Relaxed point defects in S7Ba7Na2Si2 (P31m)

Each is one defect in a periodic cell, named by the atoms that it adds and removes. Nearby atoms may have rearranged, and its site needn't be the most stable one. Unless it was free, the lattice is the bulk crystal's, which may come from another functional.

One S vacancy (Ba42Na12S41Si12), relaxed in r2SCAN:
107
Lattice="-11.6697 -6.7375 0 11.6697 -6.7375 0 0 0 21.5052" pbc="T T T"
S -3.856 -11.206 0.214
S 3.853 -11.212 0.214
S 0.003 -4.532 0.214
S -3.89 -2.246 0.198
S 3.89 -2.246 0.213
Ba 1.327 -11.269 1.916
Ba -2.643 -8.989 1.916
Ba 5.188 -8.981 1.869
Ba -6.485 -6.729 1.861
Ba 1.316 -6.691 1.916
Ba 9.078 -6.74 1.869
Ba -2.596 -4.492 1.869
Ba 5.195 -4.494 1.861
Ba 1.29 -2.252 1.861
S -1.286 -11.216 3.752
S -5.173 -8.975 3.761
S 2.576 -8.981 3.752
S -1.29 -6.754 3.752
S -9.09 -6.73 3.761
S 6.475 -6.734 3.771
S -5.186 -4.5 3.771
S 2.593 -4.508 3.761
S -1.29 -2.241 3.771
Ba 0 -8.983 5.638
Ba -3.889 -6.732 5.64
Ba 3.894 -6.741 5.64
Ba 11.664 -6.739 5.64
Ba -7.776 -4.49 5.631
Ba -0.004 -4.489 5.631
Ba 7.779 -4.496 5.631
Ba -3.89 -2.246 5.621
Ba 3.89 -2.246 5.623
S 1.298 -11.23 7.517
S -2.595 -8.984 7.517
S 5.186 -8.985 7.516
S -6.485 -6.74 7.511
S 1.297 -6.736 7.517
S 9.076 -6.736 7.516
S -2.592 -4.492 7.516
S 5.185 -4.489 7.511
S 1.3 -2.246 7.511
Ba -1.298 -11.227 9.387
Ba -5.188 -8.986 9.385
Ba 2.592 -8.985 9.387
Ba -9.074 -6.738 9.385
Ba -1.294 -6.737 9.387
Ba 6.485 -6.737 9.384
Ba -5.188 -4.49 9.384
Ba 2.592 -4.489 9.385
Ba -1.298 -2.248 9.384
S 0 -8.983 11.268
S -3.891 -6.738 11.27
S 3.89 -6.736 11.27
S -7.779 -4.492 11.267
S 0 -4.491 11.267
S 7.779 -4.492 11.267
S -3.89 -2.246 11.265
S 3.89 -2.246 11.268
S 0.001 -0.001 11.27
Ba 1.292 -11.233 13.138
Ba -2.594 -8.977 13.138
Ba 5.184 -8.977 13.136
Ba -6.476 -6.737 13.136
Ba 1.302 -6.74 13.138
Ba 9.083 -6.738 13.136
Ba -2.597 -4.497 13.136
Ba 5.184 -4.498 13.136
Ba 1.293 -2.24 13.136
S -1.34 -11.174 15.017
S -5.227 -9.049 15.023
S 2.567 -9.048 15.017
S -8.999 -6.74 15.023
S -1.227 -6.728 15.017
S 6.561 -6.737 15.029
S -5.226 -4.424 15.029
S 2.557 -4.424 15.023
S -1.335 -2.314 15.029
Na -11.667 -6.737 16.17
Na -3.891 -6.74 16.17
Na 3.889 -6.736 16.17
Ba -3.881 -11.219 16.858
Ba 3.877 -11.226 16.858
Ba 0 -8.983 16.867
Ba 0.004 -4.504 16.858
Ba -3.89 -2.246 16.859
Ba 3.89 -2.246 16.863
Si 0.708 -12.238 18.863
Si -3.173 -7.969 18.863
Si 4.578 -7.959 18.871
Si -5.306 -6.733 18.877
Si 2.464 -6.743 18.863
Si 10.268 -6.722 18.871
Si -3.176 -5.531 18.871
Si 4.602 -5.513 18.877
Si 0.704 -1.228 18.877
Na -1.532 -10.652 20.285
Na -5.461 -9.466 20.311
Na 2.211 -9.475 20.285
Na -0.679 -6.823 20.285
Na -8.521 -6.734 20.311
Na 7.047 -6.722 20.314
Na -5.482 -4.011 20.314
Na 2.313 -4.013 20.311
Na -1.565 -2.742 20.314
Si 0.003 -13.448 20.828
Si -3.868 -6.754 20.828
Si 3.865 -6.748 20.828
